Relaxed structures: P4/nmm LaOF(100) on I-42d CuInSe2(110)

2 cells of LaOF(100) on 1 of CuInSe2(110), with [011] along [1-11]; the film is strained by +0.8% and +0.2% in the plane and −0.2% along its normal. The learned potential PET-MAD placed the film on the substrate, for up to three pairs of terminations. DFT then relaxed up to 6 Å on each side of the interface, with the rest of the substrate held and the rest of the film rigid, and the same atoms of each slab alone.

The interface (11 Cu, 18 F, 11 In, 18 La, 18 O and 22 Se atoms), relaxed in r2SCAN+rVV10:
98
Lattice="7.1032 0 0 -2.3901 6.689 0 0 0 51.84" pbc="T T F"
Se 2.552 0.927 6.51
Se 4.715 4.078 6.677
Cu 2.667 3.074 7.398
In -1.908 6.515 7.381
Cu 3.309 0.126 8.619
Se 1.193 4.343 8.722
In 5.916 3.265 8.823
Se 5.732 0.689 8.954
Se 2.285 0.762 10.723
In 2.359 3.377 10.846
Cu 4.705 6.684 10.829
Se 4.801 4.273 10.98
Se 5.988 0.937 12.771
In 3.552 0 12.894
Cu -1.195 3.345 12.894
Se 1.099 4.08 13.018
Se 4.65 4.08 14.816
In 0 0 14.94
Cu 2.357 3.345 14.94
Se 2.436 0.937 15.063
Se 1.241 4.282 16.862
Cu 3.552 0 16.985
In -1.195 3.345 16.985
Se 5.845 0.735 17.109
Se 2.294 0.735 18.907
Cu 0 0 19.031
In 2.357 3.345 19.031
Se 4.793 4.282 19.155
Se 5.988 0.937 20.953
In 3.552 0 21.077
Cu -1.195 3.345 21.077
Se 1.099 4.08 21.2
Se 4.621 4.107 22.945
Cu 2.341 3.332 23.133
In 7.084 0.024 23.151
Se 2.428 0.925 23.242
In -1.144 3.382 25.036
Se 1.299 4.254 25.099
Cu 1.086 6.659 25.192
Se 5.756 0.788 25.299
Se 2.203 0.595 27.112
In 2.561 3.08 27.127
Se 4.785 4.372 27.145
Cu 6.938 0.133 27.247
O 1.73 3.741 28.938
O 6.417 0.418 29.139
La 1.844 6.191 29.222
La -0.531 2.778 29.252
F 4.215 2.002 29.442
F -0.372 5.196 29.752
O 0.543 2.087 31.149
O 2.872 5.4 31.145
La -1.995 6.347 31.14
La 2.754 3.014 31.155
F 2.931 0.456 31.254
F 5.218 3.7 31.271
O 6.461 0.395 33.186
F 4.086 2.067 33.223
La -0.489 2.79 33.218
O 1.714 3.738 33.196
F -0.654 5.409 33.208
La 1.865 6.133 33.21
F 2.921 0.389 35.225
O 0.556 2.057 35.225
La 2.744 3.004 35.224
F 5.277 3.734 35.225
O 2.913 5.401 35.225
La -2.003 6.349 35.224
O 6.474 0.392 37.25
F 4.105 2.058 37.248
La -0.463 2.785 37.249
O 1.727 3.737 37.25
F -0.641 5.402 37.248
La 1.893 6.13 37.249
F 2.921 0.389 39.274
O 0.556 2.057 39.273
La 2.744 3.004 39.272
F 5.277 3.734 39.274
O 2.913 5.401 39.273
La -2.003 6.349 39.272
O 6.466 0.391 41.303
F 4.092 2.063 41.302
La -0.479 2.781 41.264
O 1.719 3.735 41.303
F -0.654 5.407 41.302
La 1.877 6.126 41.264
F 2.908 0.399 43.32
O 0.509 2.084 43.339
F 5.265 3.743 43.32
O 2.866 5.428 43.339
La 2.721 3.026 43.41
La -2.026 6.371 43.41
La -0.513 2.814 45.235
La 1.843 6.159 45.235
O 6.339 0.479 45.313
F 4.092 2.071 45.26
O 1.592 3.823 45.313
F -0.654 5.416 45.26

The strained slab of P4/nmm LaOF(100) alone (18 F, 18 La and 18 O atoms), relaxed in r2SCAN+rVV10:
54
Lattice="7.1032 0 0 -2.3901 6.689 0 0 0 30.24" pbc="T T F"
O 6.315 0.49 7.077
F 4.085 2.062 7.123
O 1.568 3.834 7.077
F -0.662 5.405 7.123
La -0.531 2.811 7.192
La 1.825 6.156 7.19
O 0.511 2.077 9.049
La 2.713 3.027 8.968
O 2.867 5.421 9.049
La -2.033 6.372 8.968
F 2.896 0.396 9.072
F 5.253 3.741 9.073
O 6.443 0.399 11.075
F 4.077 2.066 11.075
La -0.502 2.79 11.109
O 1.697 3.744 11.075
F -0.669 5.411 11.075
La 1.855 6.134 11.108
F 2.91 0.39 13.1
O 0.545 2.057 13.1
La 2.733 3.005 13.099
F 5.267 3.734 13.1
O 2.902 5.402 13.1
La -2.014 6.349 13.099
O 6.463 0.393 15.125
F 4.095 2.058 15.123
La -0.474 2.786 15.124
O 1.717 3.737 15.125
F -0.652 5.403 15.123
La 1.882 6.13 15.124
F 2.91 0.39 17.149
O 0.545 2.057 17.148
La 2.733 3.005 17.147
F 5.267 3.734 17.149
O 2.902 5.402 17.148
La -2.014 6.349 17.147
La -0.49 2.782 19.139
La 1.866 6.126 19.139
O 6.455 0.391 19.178
F 4.081 2.064 19.177
O 1.708 3.736 19.178
F -0.665 5.408 19.177
F 2.897 0.4 21.195
O 0.498 2.085 21.215
F 5.254 3.744 21.195
O 2.855 5.429 21.215
La 2.71 3.027 21.285
La -2.036 6.372 21.285
F 4.082 2.072 23.135
La -0.524 2.815 23.11
F -0.665 5.417 23.135
La 1.832 6.159 23.11
O 6.328 0.479 23.188
O 1.581 3.824 23.188
